Relaxed crystal structures

ZrFeCo2 (Fm-3m), relaxed in r2SCAN:
{"group": "Fm-3m", "cell": {"a": 6.073}, "sites": [["Zr", "4a", 0, 0, 0], ["Fe", "4b", 0.5, 0.5, 0.5], ["Co", "8c", 0.25, 0.25, 0.25]]}
